Relaxed structures: YOI on InSe

In the stack, the two sheets are strained by up to about 3% to share a cell.

The stack (I22In24O22Se24Y22), relaxed in r2SCAN+rVV10:
114
Lattice="12.2157 0 0 -3.8623 13.7671 0 0 0 29.0333" pbc="T T F"
Se 2.047 1.137 7.002
Se 6.118 1.137 7.003
Se 10.192 1.137 7.003
Se 0.064 4.579 7.003
Se 4.136 4.579 7.002
Se 8.206 4.58 7.003
Se -1.921 8.021 7.003
Se 2.153 8.021 7.003
Se 6.224 8.021 7.003
Se 0.167 11.463 7.003
Se 4.241 11.462 7.004
Se 8.312 11.462 7.003
In 0.008 0.011 8.274
In 4.077 0.011 8.274
In 8.15 0.01 8.274
In 2.097 3.452 8.274
In 6.166 3.453 8.274
In 10.239 3.452 8.274
In 0.111 6.893 8.274
In 4.185 6.894 8.275
In 8.254 6.894 8.274
In -1.873 10.336 8.274
In 2.199 10.335 8.274
In 6.273 10.336 8.275
In 0.007 0.009 11.065
In 4.077 0.009 11.065
In 8.148 0.009 11.061
In 2.096 3.451 11.063
In 6.166 3.451 11.063
In 10.237 3.452 11.059
In 0.111 6.895 11.062
In 4.184 6.894 11.065
In 8.255 6.894 11.066
In -1.873 10.335 11.067
In 2.198 10.336 11.065
In 6.271 10.336 11.068
Se 2.045 1.142 12.338
Se 6.114 1.132 12.334
Se 10.187 1.14 12.323
Se 0.068 4.579 12.321
Se 4.139 4.582 12.337
Se 8.209 4.572 12.333
Se -1.918 8.016 12.342
Se 2.157 8.019 12.335
Se 6.227 8.022 12.344
Se 0.165 11.459 12.343
Se 4.237 11.464 12.337
Se 8.311 11.465 12.345
I 7.007 2.053 16.043
I 3.316 3.294 16.039
I 8.169 5.81 16.044
I 4.484 7.052 16.034
I 0.798 8.306 16.041
I 9.336 9.558 16.038
I 5.659 10.806 16.038
I 1.975 12.062 16.035
I -1.71 13.306 16.038
I 10.69 0.792 16.056
I -0.369 4.55 16.058
Y 4.576 0.795 17.946
Y 0.894 2.047 17.947
Y 9.427 3.299 17.947
Y 5.745 4.551 17.946
Y 2.062 5.802 17.946
Y -1.622 7.054 17.946
Y 6.913 8.306 17.945
Y 3.229 9.557 17.945
Y -0.455 10.808 17.945
Y 8.08 12.059 17.945
Y 4.397 13.311 17.946
O 0.311 0.17 19.034
O 6.418 0.17 19.043
O 2.736 1.421 19.044
O 8.843 1.421 19.034
O 5.16 2.673 19.032
O 11.268 2.673 19.045
O 1.478 3.925 19.034
O 7.585 3.925 19.044
O 3.903 5.176 19.043
O 10.01 5.176 19.035
O 0.221 6.429 19.044
O 6.328 6.428 19.033
O 2.646 7.679 19.032
O 8.754 7.68 19.043
O -1.038 8.931 19.033
O 5.07 8.931 19.043
O 1.388 10.183 19.043
O 7.496 10.182 19.034
O -2.295 11.434 19.043
O 3.813 11.434 19.032
O 0.131 12.685 19.032
O 6.238 12.685 19.044
Y 10.685 0.796 20.131
Y 7.002 2.048 20.131
Y 3.319 3.299 20.132
Y -0.364 4.551 20.131
Y 8.169 5.802 20.131
Y 4.487 7.054 20.131
Y 0.804 8.305 20.131
Y 9.337 9.557 20.131
Y 5.655 10.808 20.131
Y 1.972 12.06 20.131
Y -1.711 13.311 20.132
I 4.577 0.796 22.036
I 0.894 2.047 22.036
I 9.427 3.299 22.036
I 5.744 4.55 22.036
I 2.062 5.802 22.036
I -1.621 7.054 22.036
I 6.912 8.305 22.036
I 3.229 9.557 22.036
I -0.453 10.808 22.036
I 8.079 12.06 22.036
I 4.397 13.311 22.036
